Relaxed structures from a DFT study of interstitial C near the interface of SiO2 on the polar faces of 4H-SiC

They can include metastable forms and reference structures, such as a clean host or a free molecule. Learned potentials proposed many of the starting structures, and made any amorphous part.

A periodic cell (C92H8O63Si120, charge -2), relaxed in r2SCAN:
283
Lattice="11.0972 0 0 -0.4268 11.089 0 -0.8096 0.6209 25.9901" pbc="T T T"
C 4.061 4.64 0.493
C 4.933 1.64 0.637
C 3.171 7.631 0.616
C 7.962 1.047 0.724
C 1.887 2.388 0.746
C 0.972 5.307 0.715
C 6.159 6.868 0.686
C 8.278 9.031 0.692
C 2.318 10.566 0.747
C 10.852 0.116 0.753
C 10.015 3.058 0.774
C 7.035 3.896 0.763
C 9.184 6.072 0.803
C 0.185 8.294 0.789
C 5.304 9.821 0.771
Si 3.627 2.904 1.227
Si 2.755 5.859 1.163
Si 6.598 2.181 1.339
Si 5.739 5.135 1.284
Si 7.855 7.326 1.344
Si 4.879 8.091 1.323
Si 1.897 8.824 1.335
Si 7.035 10.326 1.261
Si 1.461 0.667 1.371
Si 0.607 3.585 1.375
Si 8.739 4.324 1.381
Si -0.224 6.591 1.425
Si 9.985 9.504 1.369
Si 4.035 11.048 1.354
Si 9.635 1.37 1.485
C 3.625 2.906 3.149
C 2.755 5.85 3.112
C 1.473 0.676 3.246
C 6.599 2.158 3.221
C 0.623 3.616 3.248
C 8.74 4.363 3.249
C 5.733 5.118 3.18
C 7.88 7.325 3.221
C 4.883 8.078 3.202
C 1.91 8.812 3.218
C 10.005 9.527 3.245
C 7.039 10.319 3.177
C 4.039 11.043 3.228
C 9.607 1.395 3.316
C -0.217 6.579 3.274
Si 5.315 3.394 3.836
Si 2.345 4.133 3.816
Si 7.443 5.601 3.849
Si 4.454 6.348 3.818
Si 1.502 7.079 3.845
Si 6.597 8.578 3.831
Si 6.177 0.436 3.855
Si 3.19 1.185 3.851
Si 0.215 1.903 3.913
Si 8.304 2.64 3.884
Si 10.451 4.851 3.886
Si 9.587 7.811 3.883
Si 3.613 9.313 3.859
Si 0.625 10.033 3.874
Si 8.732 10.758 3.892
C 6.179 0.426 5.739
C 3.193 1.182 5.745
C 5.321 3.39 5.73
C 2.351 4.135 5.72
C 7.45 5.604 5.732
C 4.462 6.351 5.715
C 1.502 7.081 5.733
C 6.599 8.574 5.723
C 3.617 9.311 5.745
C 0.209 1.907 5.779
C 8.306 2.641 5.756
C 10.452 4.859 5.757
C 9.594 7.815 5.758
C 0.631 10.038 5.759
C 8.734 10.763 5.765
Si 1.49 0.678 6.4
Si 9.588 1.405 6.386
Si 6.596 2.147 6.376
Si 3.621 2.903 6.384
Si 0.648 3.638 6.381
Si 8.737 4.371 6.373
Si 5.738 5.121 6.362
Si 2.772 5.853 6.383
Si -0.207 6.588 6.374
Si 7.873 7.335 6.363
Si 4.894 8.074 6.373
Si 1.918 8.805 6.387
Si 10.022 9.54 6.399
Si 7.025 10.286 6.396
Si 4.047 11.034 6.389
C 9.588 1.404 8.247
C 6.595 2.141 8.245
C 0.655 3.64 8.249
C 8.744 4.372 8.238
C 5.739 5.125 8.234
C -0.2 6.594 8.24
C 7.874 7.342 8.226
C 1.489 0.683 8.275
C 3.624 2.9 8.27
C 2.772 5.854 8.27
C 4.899 8.072 8.256
C 1.921 8.806 8.263
C 10.027 9.546 8.27
C 7.028 10.289 8.273
C 4.046 11.031 8.272
Si 7.006 3.873 8.84
Si 9.173 6.13 8.838
Si 7.886 0.927 8.92
Si 4.896 1.666 8.935
Si 1.922 2.412 8.926
Si 10.05 3.119 8.856
Si 4.047 4.622 8.923
Si 1.066 5.358 8.916
Si 6.18 6.845 8.904
Si 3.201 7.58 8.929
Si 0.217 8.314 8.912
Si 8.313 9.053 8.906
Si 5.322 9.791 8.93
Si 2.339 10.531 8.912
Si -0.652 11.278 8.911
C 10.062 3.108 10.71
C 7.003 3.869 10.68
C 9.175 6.14 10.677
C 7.891 0.931 10.814
C 4.896 1.669 10.838
C 1.921 2.421 10.821
C 4.055 4.625 10.819
C 1.067 5.353 10.812
C 6.184 6.846 10.79
C 3.207 7.58 10.819
C 0.22 8.31 10.79
C 8.321 9.05 10.778
C 5.324 9.79 10.813
C 2.329 10.534 10.776
C -0.656 11.289 10.791
Si 8.748 4.377 11.113
Si 1.487 0.683 11.415
Si 6.621 2.181 11.445
Si 5.79 5.113 11.407
Si -0.238 6.579 11.406
Si 7.892 7.326 11.444
Si 10.031 9.552 11.404
Si 7.043 10.269 11.446
Si 9.595 1.434 11.464
Si 3.62 2.912 11.5
Si 0.618 3.634 11.462
Si 2.78 5.86 11.467
Si 4.914 8.071 11.503
Si 1.927 8.819 11.466
Si 4.023 11.008 11.464
C 8.758 4.37 12.833
C 1.49 0.693 13.264
C 5.833 5.097 13.284
C -0.251 6.552 13.288
C 7.904 7.321 13.334
C 1.939 8.83 13.331
C 10.042 9.575 13.257
C 7.063 10.297 13.284
C 4.019 11.033 13.3
C 9.597 1.467 13.436
C 6.65 2.232 13.355
C 0.58 3.637 13.407
C 2.796 5.864 13.363
C 4.923 8.027 13.396
C 3.599 2.939 13.453
Si 7.659 5.491 13.81
Si 6.198 0.483 13.906
Si 3.201 1.15 13.942
Si 8.373 2.906 13.882
Si 10.219 4.823 13.851
Si 4.564 6.31 13.933
Si 1.459 7.113 13.913
Si 9.622 7.829 13.852
Si 0.653 10.043 13.887
Si 8.736 10.776 13.937
Si 0.239 1.881 13.995
Si 5.367 3.424 13.956
Si 2.264 4.204 14.037
Si 6.555 8.671 14.153
Si 3.743 9.293 14.219
C 8.745 4.429 15.152
O 5.227 9.712 15.223
H 1.258 7.055 15.354
O 9.733 7.959 15.489
O 0.655 10.235 15.536
O 2.957 1.035 15.578
O 5.518 3.606 15.595
O 4.758 6.129 15.58
O 8.831 10.488 15.567
C 5.589 11.098 15.569
O 0.434 1.678 15.665
O 2.01 4.448 15.666
O 7.207 8.41 15.688
O 3.045 8.758 15.693
Si 1.541 0.553 16.214
H 8.732 4.466 16.239
Si 8.646 8.977 16.156
Si 5.167 4.873 16.532
H 10.307 1.668 17.036
Si 2.387 5.049 17.127
Si 6.149 0.613 17.186
O 2.39 6.654 17.241
Si 2.997 8.169 17.179
O 7.318 1.767 17.351
O 3.874 4.495 17.438
O 6.249 5.218 17.685
O 8.859 8.933 17.745
O 4.827 1.397 17.829
O 4.486 8.166 17.827
O 1.242 11.48 17.824
O 9.93 1.488 17.91
O 2.018 9.025 18.165
O 6.046 10.408 18.162
Si 8.523 2.12 18.346
O 1.484 4.432 18.331
O 8.693 3.744 18.502
O 8.943 6.451 18.715
Si 5.532 8.997 18.725
Si 8.392 7.965 18.941
Si 1.459 10.313 18.954
O 6.779 8.011 19.057
Si 4.557 2.138 19.221
Si 5.857 4.978 19.275
O 2.992 2.518 19.416
O 5.46 3.432 19.507
Si 8.676 5.038 19.47
Si 1.867 3.621 19.687
O 0.03 10.07 19.673
O 8.141 1.458 19.784
H 4.817 5.888 19.75
O 7.212 5.187 20.149
O 4.775 9.375 20.113
O 2.488 10.645 20.194
O 0.51 2.929 20.252
O 9.04 8.556 20.3
O 4.994 1.071 20.36
O 9.782 4.827 20.632
Si 4.041 10.675 20.711
Si 10.061 9.692 20.815
O 2.39 4.629 20.886
Si 8.633 1.156 21.273
Si -0.548 3.572 21.306
O 9.203 10.965 21.333
O 9.488 2.455 21.764
O 1.037 6.698 21.754
O -0.238 9.04 22.078
O 7.32 0.917 22.217
Si 1.617 5.238 22.173
O 4.489 10.614 22.282
O 0.368 4.222 22.51
Si 0.186 7.649 22.747
Si 5.597 11.506 23.068
O 9.956 6.809 23.198
O 2.509 5.502 23.507
O 5.209 1.567 23.832
O 1.138 7.923 24.04
O 8.825 4.47 24.094
O 4.112 3.707 24.218
O 9.776 2.045 24.324
O 5.07 5.999 24.296
O 3.931 8.189 24.261
O 6.673 8.256 24.267
O 2.381 10.123 24.328
O 8.706 10.385 24.328
O 6.157 10.666 24.325
O -0.003 11.243 24.325
O 2.613 1.595 24.362
Si 9.587 5.885 24.462
Si 3.669 5.182 24.595
Si 4.07 2.211 24.745
Si 5.317 7.521 24.809
Si 2.436 8.567 24.758
Si 7.314 9.679 24.832
Si 1.496 11.327 24.897
Si 9.632 11.634 24.882
Si 8.798 3.132 25.04
O 7.445 2.152 25.314
O -0.096 5.672 25.275
O 8.546 6.773 25.344
H 0.996 3.021 25.642
H 6.257 4.504 25.659
H -0.644 8.87 25.684
H 4.461 10.454 25.669

A periodic cell (C92H8O63Si120, charge +1, net moment 1 μB), relaxed in r2SCAN:
283
Lattice="11.0972 0 0 -0.4268 11.089 0 -0.8096 0.6209 25.9901" pbc="T T T"
C 4.056 4.646 0.492
C 3.171 7.631 0.616
C 7.961 1.044 0.726
C 4.919 1.65 0.658
C 0.973 5.307 0.718
C 6.16 6.869 0.687
C 8.279 9.028 0.7
C 10.851 0.115 0.758
C 1.885 2.389 0.752
C 10.015 3.057 0.777
C 7.033 3.895 0.761
C 9.185 6.071 0.804
C 0.186 8.294 0.792
C 5.303 9.825 0.775
C 2.317 10.565 0.75
Si 3.619 2.912 1.233
Si 2.754 5.861 1.16
Si 6.596 2.182 1.335
Si 5.738 5.136 1.277
Si 7.856 7.323 1.343
Si 4.879 8.092 1.32
Si 1.897 8.823 1.332
Si 7.035 10.325 1.259
Si 1.46 0.667 1.37
Si 0.606 3.585 1.374
Si 8.739 4.322 1.377
Si -0.223 6.59 1.423
Si 9.986 9.503 1.369
Si 4.032 11.05 1.356
Si 9.634 1.369 1.486
C 2.756 5.85 3.116
C 6.601 2.158 3.224
C 3.623 2.909 3.158
C 5.734 5.117 3.181
C 7.882 7.323 3.225
C 4.885 8.078 3.205
C 1.911 8.811 3.222
C 7.041 10.317 3.181
C 4.04 11.043 3.234
C 1.474 0.675 3.251
C 9.608 1.394 3.321
C 0.624 3.616 3.253
C 8.741 4.362 3.251
C -0.215 6.578 3.278
C 10.007 9.526 3.251
Si 6.179 0.436 3.847
Si 3.19 1.186 3.844
Si 5.316 3.394 3.828
Si 2.345 4.135 3.81
Si 7.444 5.599 3.841
Si 4.456 6.347 3.809
Si 1.503 7.079 3.838
Si 6.599 8.577 3.823
Si 0.217 1.903 3.908
Si 8.306 2.639 3.877
Si 10.451 4.85 3.879
Si 9.589 7.81 3.876
Si 3.614 9.313 3.851
Si 0.626 10.033 3.867
Si 8.734 10.757 3.885
C 6.183 0.426 5.743
C 3.195 1.181 5.749
C 5.325 3.388 5.732
C 2.352 4.134 5.724
C 7.454 5.602 5.737
C 4.466 6.349 5.717
C 1.505 7.08 5.737
C 6.603 8.572 5.726
C 3.62 9.311 5.749
C 0.212 1.905 5.785
C 8.31 2.64 5.76
C 10.454 4.857 5.762
C 9.597 7.814 5.761
C 0.634 10.037 5.764
C 8.738 10.763 5.769
Si 5.742 5.117 6.347
Si 7.878 7.334 6.35
Si 1.493 0.677 6.388
Si 9.592 1.403 6.374
Si 6.601 2.147 6.362
Si 3.623 2.903 6.369
Si 0.651 3.637 6.37
Si 8.74 4.369 6.363
Si 2.775 5.851 6.368
Si -0.204 6.586 6.359
Si 4.898 8.073 6.353
Si 1.92 8.805 6.373
Si 10.024 9.539 6.386
Si 7.03 10.286 6.379
Si 4.05 11.035 6.372
C 6.603 2.141 8.249
C 8.749 4.368 8.247
C 5.744 5.119 8.236
C -0.194 6.591 8.241
C 7.882 7.341 8.231
C 1.494 0.681 8.283
C 9.594 1.401 8.252
C 3.628 2.899 8.271
C 0.66 3.637 8.254
C 2.776 5.85 8.272
C 4.905 8.071 8.254
C 1.924 8.806 8.268
C 10.029 9.545 8.276
C 7.035 10.291 8.275
C 4.053 11.034 8.274
Si 10.056 3.116 8.845
Si 7.012 3.871 8.833
Si 9.183 6.123 8.822
Si 7.893 0.93 8.905
Si 4.904 1.674 8.909
Si 1.927 2.411 8.912
Si 4.053 4.619 8.906
Si 1.069 5.355 8.901
Si 6.186 6.837 8.871
Si 3.205 7.574 8.896
Si 0.215 8.31 8.889
Si 8.315 9.055 8.891
Si 5.331 9.794 8.895
Si 2.347 10.534 8.893
Si -0.647 11.276 8.899
C 10.071 3.103 10.713
C 7.009 3.866 10.693
C 9.189 6.13 10.678
C 7.9 0.936 10.825
C 4.91 1.686 10.834
C 1.929 2.418 10.827
C 4.061 4.62 10.823
C 1.071 5.349 10.819
C 6.196 6.833 10.774
C 3.214 7.574 10.809
C 0.215 8.305 10.789
C 8.318 9.055 10.791
C 5.335 9.795 10.802
C 2.35 10.537 10.787
C -0.647 11.283 10.798
Si 8.757 4.367 11.108
Si 1.492 0.685 11.4
Si 6.631 2.183 11.445
Si 5.792 5.104 11.395
Si 2.784 5.847 11.443
Si -0.231 6.57 11.401
Si 7.91 7.308 11.382
Si 4.932 8.06 11.413
Si 1.918 8.808 11.391
Si 10.032 9.551 11.392
Si 7.046 10.291 11.427
Si 4.057 11.042 11.398
Si 9.611 1.435 11.455
Si 3.623 2.913 11.489
Si 0.623 3.626 11.453
C 8.766 4.352 12.836
C 1.502 0.678 13.265
C 5.834 5.1 13.293
C -0.247 6.547 13.318
C 7.931 7.278 13.283
C 1.917 8.808 13.293
C 10.039 9.56 13.267
C 7.047 10.289 13.322
C 4.076 11.062 13.294
C 6.648 2.199 13.397
C 0.585 3.624 13.416
C 2.803 5.855 13.353
C 4.96 8.051 13.373
C 9.613 1.457 13.454
C 3.604 2.925 13.477
Si 7.663 5.449 13.813
Si 3.65 9.327 13.768
Si 6.211 0.451 13.95
Si 3.186 1.148 13.946
Si 8.387 2.893 13.896
Si 10.223 4.801 13.865
Si 4.554 6.3 13.934
Si 1.467 7.068 13.905
Si 9.622 7.821 13.861
Si 6.698 8.535 13.947
Si 0.633 10.049 13.874
Si 8.753 10.78 13.942
Si 0.259 1.871 14.014
Si 5.368 3.428 13.982
Si 2.26 4.191 14.038
C 8.746 4.42 15.164
H 1.372 7.103 15.366
O 9.545 7.947 15.496
O 0.664 10.175 15.527
O 6.032 0.397 15.567
O 3.014 0.896 15.581
O 5.505 3.656 15.618
O 4.685 6.176 15.591
O 6.982 8.553 15.588
O 8.735 10.507 15.575
O 0.51 1.639 15.685
O 1.973 4.457 15.663
C 3.701 9.212 15.668
Si 8.477 8.996 16.139
Si 1.569 0.477 16.237
H 8.726 4.459 16.25
O 2.787 8.707 16.297
Si 5.121 4.92 16.555
H 10.406 1.792 17.111
Si 6.151 0.645 17.15
Si 2.296 4.896 17.182
O 7.433 1.598 17.366
O 3.83 4.492 17.443
O 2.173 6.501 17.485
O 4.843 1.42 17.73
O 6.189 5.32 17.695
O 8.694 8.941 17.714
Si 2.776 7.918 17.847
O 5.831 10.25 17.843
O 1.336 11.308 17.826
O 10.021 1.528 17.958
O 4.332 7.978 18.173
O 1.402 4.185 18.311
Si 8.583 2.089 18.397
O 8.634 3.725 18.471
O 8.922 6.459 18.711
O 1.785 8.836 18.669
Si 5.485 8.976 18.786
Si 8.365 7.967 18.959
O 6.744 8.024 19.089
Si 4.584 2.144 19.163
Si 1.383 10.353 19.161
Si 5.873 4.992 19.296
O 3.021 2.469 19.407
O 5.505 3.426 19.39
Si 8.694 5.022 19.455
Si 1.847 3.514 19.734
O 8.177 1.41 19.807
H 4.816 5.837 19.842
O -0.069 10.318 19.817
O 7.236 5.179 20.148
O 4.838 9.503 20.15
O 5.075 1.081 20.263
O 0.531 2.801 20.345
O 9.043 8.607 20.265
O 2.497 10.724 20.285
O 9.852 4.781 20.546
O 2.356 4.618 20.838
Si 4.058 10.767 20.772
Si 9.992 9.74 20.919
Si 8.592 1.182 21.347
Si -0.536 3.548 21.334
O 9.09 10.948 21.482
O 1.033 6.705 21.726
O 9.445 2.49 21.783
O -0.258 9.025 22.093
O 7.256 1.014 22.244
Si 1.619 5.249 22.157
O 4.458 10.727 22.326
O 0.372 4.235 22.509
Si 0.187 7.632 22.757
Si 5.593 11.56 23.147
O 9.961 6.785 23.189
O 2.528 5.525 23.466
O 5.222 1.601 23.928
O 1.149 7.909 24.033
O 8.832 4.461 24.093
O 4.064 3.711 24.212
O 9.784 2.039 24.319
O 5.07 5.996 24.295
O 3.937 8.19 24.257
O 6.679 8.251 24.266
O 2.378 10.117 24.324
O 8.709 10.378 24.337
O 6.166 10.657 24.334
O -0.005 11.229 24.325
O 2.604 1.589 24.366
Si 9.589 5.876 24.469
Si 3.661 5.194 24.59
Si 4.037 2.232 24.782
Si 5.321 7.518 24.809
Si 2.442 8.564 24.758
Si 7.323 9.666 24.841
Si 1.492 11.319 24.9
Si 9.634 11.628 24.887
Si 8.807 3.125 25.042
O 7.464 2.134 25.32
O -0.091 5.671 25.277
O 8.55 6.772 25.345
H 0.996 3.022 25.647
H 6.258 4.502 25.657
H -0.644 8.87 25.687
H 4.456 10.456 25.673

A periodic cell (C92H8O63Si120, charge +2), relaxed in r2SCAN:
283
Lattice="11.0972 0 0 -0.4268 11.089 0 -0.8096 0.6209 25.9901" pbc="T T T"
C 4.055 4.644 0.489
C 3.171 7.629 0.613
C 7.961 1.042 0.724
C 4.917 1.649 0.659
C 0.973 5.305 0.716
C 6.16 6.867 0.684
C 8.279 9.025 0.699
C 10.852 0.113 0.757
C 1.885 2.387 0.752
C 10.015 3.054 0.776
C 7.034 3.893 0.76
C 9.185 6.068 0.804
C 0.186 8.292 0.792
C 5.303 9.823 0.775
C 2.317 10.563 0.75
Si 3.619 2.911 1.23
Si 2.755 5.86 1.154
Si 6.596 2.179 1.33
Si 5.738 5.134 1.27
Si 7.856 7.321 1.339
Si 4.88 8.089 1.314
Si 1.898 8.822 1.327
Si 7.036 10.323 1.254
Si 1.46 0.665 1.366
Si 0.606 3.583 1.369
Si 8.739 4.319 1.373
Si -0.223 6.588 1.419
Si 9.986 9.5 1.365
Si 4.031 11.048 1.352
Si 9.634 1.367 1.482
C 2.758 5.848 3.115
C 6.603 2.156 3.224
C 3.624 2.907 3.158
C 5.736 5.115 3.18
C 7.883 7.321 3.225
C 4.887 8.076 3.204
C 1.913 8.809 3.221
C 7.042 10.315 3.181
C 4.042 11.041 3.234
C 1.476 0.674 3.251
C 9.61 1.393 3.321
C 0.625 3.615 3.253
C 8.742 4.36 3.251
C -0.213 6.576 3.278
C 10.009 9.524 3.25
Si 6.181 0.434 3.841
Si 3.192 1.185 3.838
Si 5.319 3.392 3.823
Si 2.347 4.133 3.804
Si 7.446 5.597 3.836
Si 4.458 6.345 3.802
Si 1.506 7.076 3.831
Si 6.602 8.575 3.817
Si 3.617 9.311 3.845
Si 0.218 1.901 3.902
Si 8.307 2.637 3.872
Si 10.453 4.848 3.873
Si 9.591 7.808 3.87
Si 0.628 10.031 3.861
Si 8.736 10.755 3.88
C 6.187 0.424 5.743
C 3.199 1.179 5.749
C 5.328 3.386 5.733
C 2.356 4.131 5.724
C 7.458 5.6 5.738
C 4.47 6.347 5.717
C 1.508 7.078 5.737
C 6.608 8.571 5.726
C 3.624 9.309 5.748
C 0.215 1.904 5.785
C 8.313 2.639 5.762
C 10.457 4.855 5.762
C 9.601 7.813 5.761
C 0.637 10.036 5.763
C 8.741 10.761 5.768
Si 5.747 5.115 6.34
Si -0.201 6.583 6.349
Si 7.883 7.332 6.344
Si 4.904 8.072 6.344
Si 1.496 0.676 6.38
Si 9.595 1.402 6.368
Si 6.604 2.146 6.358
Si 3.628 2.9 6.362
Si 0.654 3.634 6.361
Si 8.743 4.367 6.357
Si 2.779 5.848 6.356
Si 1.924 8.804 6.362
Si 10.027 9.539 6.376
Si 7.034 10.285 6.373
Si 4.055 11.034 6.364
C 5.752 5.117 8.238
C -0.19 6.588 8.24
C 7.889 7.339 8.235
C 1.498 0.681 8.282
C 9.599 1.4 8.253
C 6.608 2.139 8.252
C 3.634 2.896 8.274
C 0.664 3.634 8.254
C 8.754 4.366 8.252
C 2.782 5.846 8.271
C 4.914 8.07 8.252
C 1.929 8.806 8.267
C 10.033 9.545 8.274
C 7.04 10.289 8.277
C 4.059 11.033 8.273
Si 10.06 3.113 8.841
Si 7.018 3.868 8.832
Si 9.188 6.12 8.815
Si 7.897 0.928 8.901
Si 4.91 1.671 8.908
Si 1.933 2.41 8.905
Si 4.062 4.614 8.893
Si 1.074 5.35 8.884
Si 6.193 6.835 8.866
Si 3.216 7.572 8.874
Si 0.217 8.31 8.869
Si 8.32 9.055 8.887
Si 5.337 9.794 8.89
Si 2.354 10.538 8.877
Si -0.643 11.276 8.892
C 10.076 3.1 10.715
C 7.017 3.863 10.698
C 9.194 6.126 10.687
C 7.904 0.935 10.827
C 4.914 1.681 10.845
C 1.936 2.418 10.828
C 4.076 4.613 10.825
C 1.078 5.345 10.82
C 6.206 6.831 10.777
C 3.227 7.572 10.797
C 0.219 8.305 10.781
C 8.324 9.054 10.796
C 5.341 9.794 10.806
C 2.358 10.544 10.781
C -0.641 11.281 10.799
Si 8.764 4.358 11.113
Si 1.93 8.816 11.324
Si 1.496 0.687 11.394
Si 6.636 2.179 11.449
Si 5.808 5.104 11.397
Si 2.802 5.84 11.389
Si -0.226 6.57 11.358
Si 7.916 7.312 11.386
Si 4.949 8.06 11.408
Si 10.035 9.556 11.388
Si 7.051 10.293 11.429
Si 4.065 11.038 11.407
Si 9.613 1.431 11.452
Si 3.628 2.908 11.492
Si 0.626 3.614 11.452
C 8.777 4.351 12.843
C 1.512 0.675 13.265
C 5.846 5.099 13.298
C 7.946 7.277 13.291
C 1.929 8.806 13.254
C 10.05 9.562 13.274
C 7.052 10.288 13.327
C 4.068 11.041 13.321
C 6.648 2.195 13.404
C 0.588 3.611 13.421
C 2.822 5.847 13.361
C -0.231 6.543 13.379
C 4.967 8.053 13.373
C 9.613 1.453 13.453
C 3.608 2.932 13.481
Si 1.496 7.059 13.579
Si 7.675 5.447 13.823
Si 3.664 9.303 13.762
Si 8.386 2.885 13.901
Si 10.227 4.769 13.889
Si 4.588 6.306 13.944
Si 9.621 7.839 13.883
Si 0.64 10.06 13.857
Si 6.213 0.445 13.968
Si 3.191 1.157 13.963
Si 0.255 1.853 14.018
Si 5.375 3.428 13.994
Si 6.709 8.539 13.953
Si 8.752 10.783 13.95
Si 2.252 4.174 14.056
C 8.752 4.411 15.177
O 9.56 7.959 15.514
H 1.818 8.095 15.474
O 3.525 9.18 15.522
O 0.787 10.132 15.524
O 6.025 0.386 15.576
O 3.005 0.971 15.597
O 5.507 3.66 15.624
O 4.664 6.166 15.592
O 6.989 8.553 15.59
O 8.752 10.504 15.58
O 0.484 1.577 15.681
O 1.933 4.5 15.657
C 2.614 8.551 16.091
Si 8.474 9.001 16.162
Si 1.595 0.481 16.261
H 8.733 4.447 16.263
Si 5.1 4.913 16.571
H 10.382 1.79 17.118
Si 6.139 0.646 17.164
Si 2.261 4.881 17.203
O 7.425 1.596 17.366
O 3.797 4.474 17.428
O 2.113 6.479 17.502
O 4.833 1.43 17.732
O 6.157 5.321 17.711
O 8.68 8.942 17.731
Si 2.707 7.93 17.847
O 5.816 10.25 17.844
O 1.334 11.281 17.837
O 10.007 1.532 17.969
O 4.278 8.007 18.129
O 1.371 4.139 18.306
Si 8.567 2.093 18.408
O 8.612 3.731 18.47
O 8.893 6.465 18.723
O 1.73 8.818 18.73
Si 5.442 8.973 18.773
Si 8.327 7.969 18.978
O 6.703 8.017 19.069
Si 4.563 2.137 19.175
Si 1.353 10.346 19.2
Si 5.849 4.993 19.319
O 2.997 2.449 19.409
O 5.469 3.43 19.404
Si 8.674 5.023 19.465
Si 1.821 3.49 19.746
O 8.159 1.415 19.814
O -0.112 10.339 19.824
H 4.793 5.846 19.854
O 4.794 9.489 20.139
O 7.217 5.175 20.161
O 5.057 1.066 20.262
O 8.994 8.623 20.28
O 2.467 10.726 20.315
O 0.506 2.786 20.36
O 9.841 4.78 20.545
O 2.334 4.609 20.829
Si 4.036 10.756 20.782
Si 9.959 9.747 20.932
Si -0.556 3.549 21.346
Si 8.571 1.19 21.358
O 9.068 10.958 21.503
O 1.028 6.705 21.722
O 9.415 2.503 21.793
O -0.273 9.022 22.085
O 7.232 1.02 22.247
Si 1.608 5.248 22.155
O 4.453 10.711 22.329
O 0.359 4.239 22.512
Si 0.182 7.633 22.754
O 9.958 6.784 23.189
Si 5.581 11.551 23.153
O 2.526 5.52 23.458
O 5.209 1.586 23.937
O 1.147 7.915 24.026
O 8.831 4.46 24.094
O 4.065 3.708 24.21
O 9.786 2.036 24.319
O 5.069 5.993 24.293
O 3.937 8.189 24.254
O 6.681 8.245 24.265
O 2.383 10.12 24.324
O 8.708 10.373 24.337
O 6.164 10.651 24.337
O -0.006 11.22 24.324
O 2.592 1.595 24.369
Si 9.589 5.875 24.468
Si 3.659 5.192 24.582
Si 4.029 2.231 24.783
Si 5.321 7.515 24.804
Si 2.442 8.565 24.752
Si 7.323 9.661 24.839
Si 1.49 11.318 24.897
Si 9.634 11.625 24.884
Si 8.807 3.122 25.039
O 7.464 2.131 25.319
O -0.089 5.668 25.276
O 8.553 6.771 25.346
H 0.997 3.021 25.647
H 6.258 4.5 25.655
H -0.643 8.867 25.687
H 4.456 10.455 25.673
